Relaxed structures from a DFT study of a Ga dangling bond (backed by two As and one O) near the interface of Al2O3 on Ga-terminated GaAs(001)

They can include metastable forms and reference structures, such as a clean host or a free molecule. Learned potentials proposed many of the starting structures, and made any amorphous part.

A reaction's end (Al56As48ClGa56H2O95, net moment 1 μB), relaxed in r2SCAN under constraints:
258
Lattice="11.3358 0 0 0 11.3358 0 -0.0466 0.1965 31.2178" pbc="T T T"
O 1.854 4.164 0.101
Ga 8.6 8.736 0.134
Ga 8.097 2.705 0.257
Ga 5.738 5.438 0.41
Ga 5.107 0.522 0.46
Ga 2.525 8.722 0.501
Ga 0.255 11.073 0.834
Ga 2.811 2.919 0.93
As 9.776 4.26 1.394
As 7.048 7.238 1.489
As 1.22 7.01 1.602
As 4.112 10.045 1.765
As 6.881 1.401 1.861
As 9.763 9.968 1.876
As 4.323 4.364 2.034
As 1.414 1.385 2.122
Ga 8.449 5.694 2.93
Ga 5.6 8.54 3.05
Ga 11.122 2.929 3.078
Ga 2.695 5.77 3.174
Ga 11.27 8.454 3.15
Ga 8.357 0.032 3.284
Ga 5.692 2.907 3.38
Ga 2.833 11.314 3.429
As 1.289 4.283 4.534
As 9.812 7.057 4.516
As 4.16 7.184 4.547
As 9.797 1.502 4.598
As 7.122 4.394 4.603
As 1.306 9.884 4.642
As 6.955 9.903 4.602
As 4.234 1.471 4.724
Ga 11.229 0.04 5.981
Ga 2.713 2.899 6.013
Ga 8.443 2.919 6.039
Ga 5.59 5.749 5.956
Ga 11.25 5.698 5.978
Ga 2.762 8.528 6.041
Ga 8.423 8.49 5.973
Ga 5.624 11.356 6.086
As 1.317 1.443 7.411
As 7.037 1.483 7.44
As 4.181 4.319 7.378
As 9.86 4.305 7.442
As 1.329 7.113 7.416
As 6.997 7.118 7.421
As 9.838 9.937 7.382
As 4.166 9.954 7.45
Ga 5.574 2.889 8.819
Ga 11.256 2.868 8.832
Ga 2.777 5.722 8.808
Ga 8.422 5.705 8.839
Ga 5.6 8.548 8.841
Ga 11.257 8.547 8.829
Ga 2.748 11.377 8.843
Ga 8.46 11.374 8.805
As 4.18 1.457 10.236
As 1.36 4.295 10.189
As 4.168 7.149 10.248
As 9.828 7.139 10.239
As 7.039 9.979 10.212
As 9.851 1.438 10.251
As 7 4.289 10.255
As 1.344 9.956 10.27
Ga 2.741 2.878 11.603
Ga 11.293 5.723 11.582
Ga 5.601 5.752 11.65
Ga 8.424 8.568 11.648
Ga 5.63 11.377 11.626
Ga 8.396 2.824 11.655
Ga 2.77 8.553 11.712
Ga 11.283 11.392 11.687
As 9.886 4.274 12.944
As 4.141 4.309 12.975
As 6.987 1.417 13.124
As 1.373 1.499 13.078
As 1.326 7.087 13.075
As 6.973 7.22 13.076
As 9.869 9.941 13.076
As 4.255 9.992 13.075
Ga 8.484 5.73 14.252
Ga 2.889 0.135 14.447
Ga 5.487 2.912 14.411
Ga 11.267 2.946 14.45
Ga 2.773 5.662 14.463
Ga 11.312 8.561 14.506
Ga 8.428 11.278 14.513
Ga 5.541 8.568 14.632
As 6.992 4.407 15.58
As 9.868 1.455 15.809
As 9.837 7.019 15.817
As 1.591 9.937 15.78
As 4.004 7.131 15.93
As 4.125 1.618 15.997
As 1.348 4.28 15.955
As 7.088 9.923 16.106
Ga 8.232 2.87 16.886
Ga 0.229 0.165 16.959
Ga 5.638 5.767 17.066
Ga 5.828 0.381 17.222
Ga 0.17 5.967 17.298
Ga 8.226 7.994 17.341
Ga 2.386 2.701 17.587
Ga 2.675 8.551 17.674
O 6.999 1.771 17.893
O 6.693 7.114 17.947
O 0.921 7.661 17.89
H 5.061 4.674 18.064
O 1.301 1.214 18.167
O 8.725 3.691 18.44
O 11.18 10.392 18.426
O 4.36 8.402 18.632
O 4.81 11.211 18.69
Al 11.123 8.683 18.792
O 11.266 5.099 18.912
O 9.449 7.992 18.855
O 2.83 3.88 18.976
O 2.337 9.952 19.203
Al 7.57 2.432 19.499
Al 5.86 7.625 19.523
Al 1.149 11.271 19.526
Al 10.049 3.881 19.657
Al 4.038 9.749 19.776
Al 4.441 4.043 20.011
Al 5.244 0.776 20.099
O 6.43 3.784 20.08
Al 1.412 4.752 20.074
O 4.983 6.073 20.173
O 6.956 0.753 20.319
O 9.164 2.31 20.302
O 0.368 3.17 20.3
O 1.935 6.592 20.251
O 7.381 6.922 20.399
O 6.115 9.308 20.445
O 4.392 2.232 20.646
Al 8.919 7.69 20.582
O 0 8.578 20.573
Al 7.266 5.211 20.8
O 10.94 11.285 20.77
O 1.906 0.868 20.944
O 9.08 4.914 20.853
Al 3.528 6.681 21.002
O 8.778 9.374 21.104
O 3.176 4.671 21.223
O 3.869 8.439 21.15
Al 7.377 10.508 21.202
O 4.311 11.015 21.181
Al 9.778 1.133 21.343
Al 0.634 7.067 21.378
Al 0.943 2.191 21.59
O 0.347 5.295 21.622
Al 10.443 9.8 21.572
Al 3.42 1.213 21.802
O 9.906 7.131 22.068
O 8.613 0.258 22.227
Al 5.076 9.282 22.217
Al 10.04 5.26 22.381
O 6.811 5.233 22.523
O 10.829 1.871 22.595
O 2.252 2.712 22.704
O 6.513 10.346 22.837
O 3.618 6.541 22.883
Al 3.096 4.485 22.963
O 1.094 7.684 22.982
O 6.086 7.894 23.05
O 6.736 2.149 23.26
O 9.082 3.87 23.322
Al 5.455 6.206 23.337
O 10.778 9.679 23.309
O 4.047 0.888 23.443
Al 7.285 3.832 23.521
O 4.709 4.36 23.64
O 3.784 9.405 23.571
Al 2.702 7.918 23.73
Al 7.691 0.37 23.75
Al 10.671 7.61 23.797
Al 9.882 2.447 23.982
O 10.689 5.816 24.037
Al 7.162 8.904 24.106
O 1.546 0.676 24.177
Al 5.396 1.652 24.266
O 2.07 4.442 24.4
Al 0.444 10.668 24.41
Al 3.14 10.898 24.406
Al 1.593 2.574 24.469
O 8.293 10.222 24.559
O 8.782 7.843 24.701
O 8.799 1.41 24.832
O 1.812 9.67 24.947
O 11.194 3.056 24.973
O 5.32 6.31 25.092
O 6.449 0.507 25.188
O 6.9 4.298 25.162
Al 5.091 4.46 25.442
Al 10.838 4.784 25.415
O 2.33 7.138 25.392
O 11.034 8.149 25.54
Al 9.541 9.43 25.475
O 4.818 2.651 25.571
O 6.129 9.005 25.654
O 10.721 10.784 25.798
Al 2.306 5.41 25.871
O 3.999 11.399 25.907
Al 1.35 8.432 26.128
O 2.124 2.394 26.176
Al 5.894 7.37 26.336
Al 7.809 1.173 26.407
O 9.42 5.236 26.368
Al 5.635 10.567 26.422
Al 3.715 1.742 26.543
Al 8.991 7.173 26.508
O 3.762 4.857 26.61
O 0.799 4.862 26.665
Al 7.617 4.629 26.768
O 7.37 6.576 26.851
O 7.884 2.823 27.031
O 8.974 9.021 27.096
Al 0.833 2.989 27.364
Al 10.626 11.239 27.489
O 4.67 7.268 27.59
O 6.731 11.476 27.568
O 9.134 0.784 27.728
O 2.004 8.882 27.676
O 0.518 1.157 27.778
O 5.972 4.588 27.753
O 4.681 9.862 27.882
O 10.517 3.408 27.974
O 9.955 7.013 28.02
O 4.166 1.603 28.214
Al 4.412 5.584 28.214
Al 10.138 5.234 28.264
Al 3.637 8.455 28.322
Al 8.98 2.583 28.409
O 11.104 9.934 28.603
H 0.317 1.304 28.741
O 8.45 4.616 28.743
O 1.869 3.162 28.833
Al 9.693 8.698 28.764
O 2.841 5.801 28.924
Al 4.451 11.266 28.87
Al 7.479 11.469 29.234
Al 6.779 4.817 29.313
Al 1.535 9.878 29.26
O 2.645 11.354 29.274
Al 2.841 1.817 29.413
O 0.001 5.437 29.602
Al 1.678 4.795 29.68
O 8.351 9.93 29.712
O 8.027 1.856 29.796
O 5.468 5.93 29.796
O 2.978 8.785 29.919
O 5.772 11.402 30.049
O 9.814 7.892 30.443
Cl 10.898 1.734 30.465
O 3.733 1.956 30.937
O 6.81 4.184 30.947
O 1.063 10.017 31.017
Ga 10.745 6.332 31.169

A reaction's end (Al56As48ClGa56H2O95, net moment 1 μB), relaxed in r2SCAN:
258
Lattice="11.3358 0 0 0 11.3358 0 -0.0466 0.1965 31.2178" pbc="T T T"
Ga 8.179 2.711 0.196
O 1.742 4.044 0.236
Ga 8.661 8.737 0.164
Ga 2.587 8.763 0.249
Ga 5.816 5.505 0.344
Ga 5.171 0.418 0.454
Ga 0.324 11.108 0.649
H 7.748 11.311 0.742
Ga 2.889 2.907 0.994
As 9.806 4.271 1.394
As 1.283 7.091 1.486
As 7.098 7.266 1.505
As 7.126 1.158 1.678
As 4.093 10.014 1.749
As 9.927 9.953 1.847
As 4.421 4.41 1.982
As 1.463 1.341 2.091
Ga 8.494 5.727 2.938
Ga 11.234 2.97 3.015
Ga 5.648 8.583 3.025
Ga 2.739 5.809 3.061
Ga 0.025 8.445 3.116
Ga 5.78 2.912 3.322
Ga 8.546 11.328 3.337
Ga 2.879 11.303 3.425
As 1.367 4.326 4.481
As 9.886 7.074 4.497
As 4.201 7.202 4.488
As 9.903 1.566 4.573
As 7.175 4.408 4.586
As 1.362 9.877 4.638
As 7.027 9.918 4.588
As 4.299 1.484 4.673
Ga 5.627 5.772 5.916
Ga 11.307 0.068 5.961
Ga 2.784 2.918 5.961
Ga 8.503 2.946 6.02
Ga 11.309 5.711 5.951
Ga 2.828 8.538 6.024
Ga 8.484 8.495 5.956
Ga 5.683 0.048 6.055
As 4.226 4.343 7.347
As 1.385 1.475 7.386
As 7.092 1.505 7.414
As 9.92 4.326 7.424
As 1.385 7.125 7.394
As 7.04 7.135 7.396
As 4.229 9.974 7.423
As 9.884 9.971 7.351
Ga 2.802 0.059 8.818
Ga 8.503 0.058 8.792
Ga 5.626 2.917 8.791
Ga 11.304 2.881 8.816
Ga 2.821 5.735 8.795
Ga 8.462 5.72 8.814
Ga 5.647 8.567 8.827
Ga 11.311 8.578 8.795
As 4.224 1.484 10.204
As 9.892 1.457 10.237
As 1.399 4.312 10.174
As 7.041 4.311 10.238
As 4.207 7.169 10.231
As 9.869 7.169 10.198
As 1.386 9.982 10.248
As 7.079 10.001 10.198
Ga 8.431 2.842 11.645
Ga 2.778 2.893 11.589
Ga -0.013 5.748 11.559
Ga 5.633 5.769 11.638
Ga 8.463 8.587 11.63
Ga 5.663 11.403 11.609
Ga 2.8 8.57 11.697
Ga 11.316 11.408 11.677
As 9.917 4.299 12.927
As 4.168 4.328 12.963
As 7.014 1.44 13.114
As 1.401 1.519 13.066
As 1.346 7.109 13.06
As 7.006 7.24 13.056
As 4.278 10.019 13.054
As 9.897 9.96 13.069
Ga 8.506 5.745 14.244
Ga 2.908 0.149 14.443
Ga 5.506 2.93 14.407
Ga 11.293 2.971 14.444
Ga 2.793 5.682 14.451
Ga -0.011 8.57 14.508
Ga 8.449 11.298 14.509
Ga 5.562 8.591 14.609
As 7.006 4.431 15.571
As 9.884 1.482 15.802
As 9.842 7.032 15.822
As 1.596 9.96 15.778
As 4.011 7.172 15.899
As 4.132 1.639 15.991
As 1.367 4.306 15.958
As 7.097 9.943 16.096
Ga 8.234 2.888 16.883
Ga 0.233 0.184 16.968
Ga 5.63 5.799 17.041
Ga 5.823 0.391 17.222
Ga 0.169 5.974 17.318
Ga 8.215 8.007 17.344
Ga 2.383 2.715 17.602
Ga 2.649 8.578 17.678
O 7.001 1.778 17.875
O 6.67 7.144 17.944
O 0.907 7.678 17.896
H 5.044 4.725 18.029
O 1.293 1.232 18.183
O 8.705 3.704 18.444
O 11.166 10.403 18.42
O 4.317 8.397 18.629
O 4.785 11.233 18.682
Al 11.108 8.697 18.808
O 11.252 5.091 18.92
O 9.433 7.995 18.857
O 2.825 3.888 18.989
O 2.318 9.979 19.212
Al 7.54 2.435 19.491
Al 5.817 7.619 19.527
Al 1.116 11.287 19.552
Al 10.026 3.879 19.668
Al 4.024 9.753 19.776
Al 5.205 0.793 20.101
O 6.386 3.78 20.071
Al 4.383 4.053 20.069
Al 1.381 4.755 20.118
O 4.911 6.06 20.2
O 6.916 0.759 20.306
O 9.129 2.31 20.298
O 0.338 3.171 20.333
O 1.875 6.606 20.274
O 7.336 6.912 20.394
O 6.071 9.31 20.414
Al 8.878 7.684 20.575
O -0.018 8.602 20.586
O 4.346 2.236 20.682
Al 7.231 5.2 20.798
O 10.893 11.283 20.765
O 9.044 4.917 20.851
O 1.852 0.885 20.993
Al 3.461 6.701 21.026
O 3.833 8.45 21.149
O 8.733 9.365 21.1
Al 7.327 10.499 21.186
O 4.278 11.019 21.176
Al 9.732 1.127 21.343
O 3.075 4.66 21.259
Al 0.571 7.076 21.408
Al 10.399 9.803 21.585
Al 0.89 2.211 21.656
O 0.31 5.291 21.651
Al 3.382 1.19 21.813
O 9.885 7.136 22.042
O 8.56 0.24 22.211
Al 5.008 9.283 22.242
Al 9.989 5.262 22.388
O 6.746 5.215 22.512
O 10.759 1.854 22.606
O 2.155 2.75 22.803
O 6.462 10.331 22.825
O 3.533 6.558 22.899
Al 2.964 4.494 23.018
O 1.044 7.685 23.018
O 6.025 7.876 23.023
O 6.663 2.122 23.244
O 9.009 3.861 23.303
Al 5.377 6.19 23.315
O 10.741 9.688 23.319
O 3.974 0.858 23.45
Al 7.218 3.805 23.497
O 4.614 4.378 23.604
O 3.707 9.411 23.595
Al 7.647 0.343 23.738
Al 10.638 7.622 23.825
Al 2.64 7.919 23.792
Al 9.829 2.461 23.989
O 10.626 5.827 24.021
Al 7.128 8.856 24.08
O 1.471 0.691 24.257
Al 5.326 1.629 24.259
Al 3.059 10.901 24.449
O 2.017 4.454 24.546
Al 0.363 10.671 24.47
Al 1.523 2.581 24.591
O 8.231 10.188 24.559
O 8.757 7.809 24.677
O 8.753 1.386 24.814
O 11.145 3.094 24.944
O 1.746 9.697 25.026
O 6.793 4.241 25.137
O 5.262 6.297 25.07
O 6.404 0.499 25.185
Al 4.984 4.462 25.395
Al 10.852 4.81 25.399
O 4.675 2.655 25.508
O 2.319 7.19 25.471
Al 9.461 9.383 25.503
O 11.002 8.168 25.572
O 6.094 8.958 25.61
O 10.588 10.773 25.82
O 3.967 11.405 25.924
Al 2.23 5.465 26.012
Al 1.316 8.463 26.233
O 2.013 2.315 26.342
O 9.37 5.152 26.32
Al 5.83 7.339 26.333
Al 7.778 1.149 26.394
Al 5.627 10.529 26.355
Al 8.944 7.095 26.503
Al 3.683 1.74 26.581
O 3.737 4.861 26.649
Al 7.581 4.579 26.698
O 0.612 5.249 26.73
O 7.314 6.51 26.809
O 7.907 2.794 26.975
O 8.857 8.91 27.096
Al 10.521 11.109 27.544
O 4.601 7.227 27.588
O 6.67 11.475 27.581
Al 0.837 2.313 27.736
O 9.066 0.715 27.77
O 6.031 4.52 27.798
O 2.043 8.998 27.779
O 4.771 9.831 27.812
O 10.644 3.184 27.92
O 0.704 0.557 27.969
O 9.923 6.918 28.007
Al 10.377 5.169 28.095
O 4.311 1.66 28.203
Al 4.493 5.534 28.266
Al 8.981 2.636 28.376
Al 3.713 8.52 28.383
O 10.972 9.732 28.536
O 8.61 4.504 28.733
Al 9.632 8.556 28.765
Al 4.731 11.287 28.753
Al 1.377 10.36 28.93
O 1.866 2.882 29.05
O 3.009 5.429 29.123
Al 7.601 11.462 29.213
Al 6.934 4.822 29.296
O 2.958 11.3 29.302
Al 3.093 1.735 29.51
O 0.077 5.336 29.588
O 8.047 1.899 29.749
O 5.674 6.008 29.745
O 8.391 9.854 29.713
Al 1.702 4.581 29.784
O 3.542 8.503 30.073
O 5.906 11.395 30.053
O 9.778 7.744 30.48
Cl 10.751 1.541 30.556
O 1.171 10.113 30.741
O 3.9 1.96 31.04
O 6.921 4.231 30.955
Ga 10.828 6.255 31.138

A reaction's end (Al56As48ClGa56H2O95, net moment 1 μB), relaxed in r2SCAN:
258
Lattice="11.3358 0 0 0 11.3358 0 -0.0466 0.1965 31.2178" pbc="T T T"
Ga 8.611 8.755 0.109
Ga 8.139 2.718 0.241
O 1.697 3.903 0.188
Ga 5.831 5.529 0.317
Ga 2.567 8.748 0.254
Ga 5.248 0.403 0.499
H 0.797 3.659 0.464
Ga 0.314 11.101 0.635
Ga 2.969 2.766 1.089
As 9.827 4.238 1.383
As 1.243 7.081 1.485
As 7.098 7.266 1.508
As 4.096 10 1.731
As 9.867 9.982 1.797
As 6.956 1.414 1.86
As 4.368 4.453 1.941
As 1.429 1.301 2.146
Ga 8.509 5.715 2.918
Ga 5.615 8.556 3.034
Ga 11.143 2.893 3.108
Ga 2.705 5.843 3.094
Ga 11.314 8.457 3.091
Ga 8.44 0.023 3.234
Ga 5.712 2.94 3.318
Ga 2.897 11.264 3.434
As 1.339 4.305 4.478
As 9.867 7.074 4.49
As 4.196 7.182 4.523
As 9.835 1.468 4.613
As 7.157 4.397 4.563
As 1.34 9.858 4.628
As 7.005 9.917 4.558
As 4.271 1.49 4.683
Ga 11.292 5.7 5.946
Ga 5.627 5.751 5.93
Ga 8.454 8.496 5.942
Ga 5.671 0.037 6.044
Ga 2.749 2.914 5.975
Ga 8.466 2.916 6.013
Ga 2.798 8.516 6.028
Ga 11.277 11.353 5.981
As 1.353 1.455 7.383
As 7.063 1.49 7.424
As 4.212 4.325 7.355
As 9.888 4.311 7.407
As 1.359 7.108 7.403
As 7.028 7.125 7.395
As 9.864 9.931 7.371
As 4.202 9.967 7.412
Ga 5.597 2.896 8.802
Ga 11.278 2.871 8.805
Ga 2.804 5.72 8.794
Ga 8.448 5.71 8.814
Ga 11.282 8.543 8.815
Ga 5.623 8.557 8.815
Ga 2.779 11.385 8.815
Ga 8.484 11.377 8.79
As 9.871 1.446 10.232
As 4.199 1.465 10.216
As 1.376 4.297 10.171
As 7.021 4.299 10.235
As 9.847 7.142 10.222
As 4.188 7.16 10.227
As 1.366 9.966 10.245
As 7.056 9.986 10.195
Ga 8.412 2.831 11.64
Ga 2.753 2.881 11.589
Ga 11.307 5.726 11.567
Ga 5.616 5.76 11.632
Ga 8.439 8.573 11.632
Ga 5.645 11.385 11.61
Ga 2.783 8.56 11.695
Ga 11.298 11.397 11.671
As 9.897 4.283 12.932
As 4.148 4.319 12.958
As 6.996 1.428 13.111
As 1.38 1.507 13.067
As 1.332 7.098 13.061
As 6.984 7.228 13.06
As 4.261 10.004 13.058
As 9.878 9.951 13.064
Ga 8.489 5.735 14.241
Ga 2.893 0.141 14.439
Ga 5.489 2.922 14.4
Ga 11.273 2.956 14.444
Ga 2.778 5.672 14.449
Ga 11.31 8.565 14.5
Ga 8.433 11.289 14.504
Ga 5.543 8.578 14.613
As 6.988 4.421 15.569
As 9.866 1.47 15.802
As 9.828 7.027 15.816
As 1.582 9.953 15.774
As 3.997 7.155 15.906
As 4.117 1.633 15.987
As 1.348 4.298 15.953
As 7.081 9.936 16.094
Ga 8.22 2.881 16.879
Ga 0.222 0.18 16.962
Ga 5.62 5.786 17.046
Ga 5.811 0.389 17.216
Ga 0.156 5.973 17.306
Ga 8.204 8.004 17.336
Ga 2.371 2.715 17.593
Ga 2.644 8.568 17.667
O 6.985 1.778 17.878
O 6.663 7.136 17.942
O 0.898 7.674 17.889
H 5.039 4.71 18.043
O 1.282 1.232 18.178
O 8.696 3.701 18.438
O 11.156 10.405 18.418
O 4.314 8.401 18.628
O 4.778 11.228 18.681
O 9.427 7.998 18.85
Al 11.102 8.698 18.796
O 11.242 5.095 18.914
O 2.811 3.889 18.984
O 2.307 9.98 19.208
Al 7.534 2.44 19.488
Al 5.815 7.624 19.521
Al 1.11 11.29 19.543
Al 10.018 3.884 19.661
Al 4.009 9.756 19.77
Al 4.384 4.055 20.049
Al 5.202 0.792 20.093
O 6.384 3.786 20.073
Al 1.377 4.757 20.101
O 4.918 6.07 20.192
O 6.913 0.761 20.305
O 9.122 2.318 20.3
O 0.331 3.175 20.326
O 1.879 6.606 20.26
O 7.334 6.922 20.393
O 6.066 9.312 20.422
Al 8.877 7.691 20.567
O -0.02 8.605 20.574
O 4.345 2.238 20.668
O 9.04 4.925 20.846
Al 7.225 5.21 20.794
O 10.891 11.291 20.759
O 1.85 0.889 20.986
Al 3.464 6.701 21.015
O 3.822 8.453 21.148
O 8.732 9.373 21.094
O 3.089 4.668 21.249
Al 7.326 10.506 21.184
O 4.274 11.022 21.175
Al 9.729 1.134 21.339
Al 0.576 7.082 21.391
Al 0.889 2.215 21.644
O 0.313 5.299 21.64
Al 10.399 9.808 21.571
Al 3.382 1.196 21.804
O 9.886 7.145 22.034
O 8.559 0.25 22.21
Al 5.009 9.291 22.226
Al 9.992 5.273 22.377
O 6.744 5.226 22.511
O 10.76 1.859 22.602
O 2.158 2.759 22.788
O 6.46 10.339 22.823
O 3.537 6.559 22.893
Al 2.976 4.5 23.003
O 1.049 7.698 23
O 6.02 7.884 23.025
O 6.665 2.135 23.24
O 9.013 3.875 23.302
Al 5.378 6.197 23.318
O 10.739 9.696 23.308
O 3.976 0.876 23.447
Al 7.221 3.818 23.493
O 4.617 4.381 23.613
O 3.711 9.423 23.586
Al 7.644 0.36 23.733
Al 10.644 7.635 23.805
Al 2.646 7.931 23.768
Al 9.832 2.473 23.982
O 10.638 5.84 24.009
Al 7.121 8.875 24.071
O 1.477 0.702 24.241
Al 5.327 1.652 24.255
Al 3.065 10.912 24.439
O 2.029 4.46 24.531
Al 0.366 10.685 24.451
Al 1.533 2.585 24.572
O 8.226 10.205 24.551
O 8.761 7.822 24.657
O 8.749 1.408 24.812
O 11.156 3.101 24.931
O 1.748 9.715 25.012
O 6.794 4.249 25.136
O 5.255 6.303 25.076
O 6.404 0.517 25.182
Al 4.982 4.473 25.408
Al 10.867 4.817 25.38
O 2.323 7.206 25.45
O 4.682 2.667 25.52
Al 9.466 9.399 25.476
O 11.006 8.186 25.552
O 6.093 8.972 25.609
O 10.587 10.795 25.798
O 3.969 11.408 25.922
Al 2.243 5.482 25.978
Al 1.319 8.478 26.213
O 2.025 2.32 26.323
O 9.381 5.155 26.3
Al 5.831 7.352 26.332
Al 7.776 1.177 26.389
Al 5.63 10.545 26.352
Al 8.954 7.106 26.469
Al 3.691 1.74 26.583
Al 7.591 4.592 26.687
O 3.728 4.883 26.677
O 0.633 5.254 26.713
O 7.324 6.523 26.791
O 7.912 2.814 26.992
O 8.848 8.925 27.066
Al 10.524 11.131 27.522
O 6.659 0.177 27.58
O 4.593 7.238 27.588
Al 0.841 2.313 27.701
O 9.067 0.735 27.764
O 6.052 4.541 27.8
O 2.051 9.01 27.758
O 4.793 9.845 27.823
O 0.713 0.566 27.949
O 10.656 3.188 27.897
O 9.955 6.936 27.958
Al 10.389 5.181 28.061
O 4.32 1.671 28.206
Al 4.538 5.551 28.287
Al 8.996 2.653 28.39
Al 3.718 8.545 28.379
O 10.973 9.749 28.501
O 8.645 4.527 28.731
Al 9.624 8.585 28.709
Al 4.763 11.304 28.763
Al 1.381 10.364 28.915
O 1.878 2.883 29.017
Al 7.612 11.505 29.195
Al 6.976 4.863 29.288
O 3.148 5.339 29.282
O 2.969 11.298 29.285
Al 3.099 1.727 29.505
O 0.117 5.33 29.542
Al 1.712 4.575 29.681
O 5.749 6.083 29.722
O 8.373 9.926 29.691
O 8.084 1.904 29.782
O 3.504 8.481 30.06
O 5.937 11.423 30.069
O 9.701 7.808 30.378
Cl 10.828 1.598 30.543
O 1.165 10.118 30.723
O 6.898 4.234 30.927
O 3.896 1.933 31.046
Ga 10.721 6.329 31.067
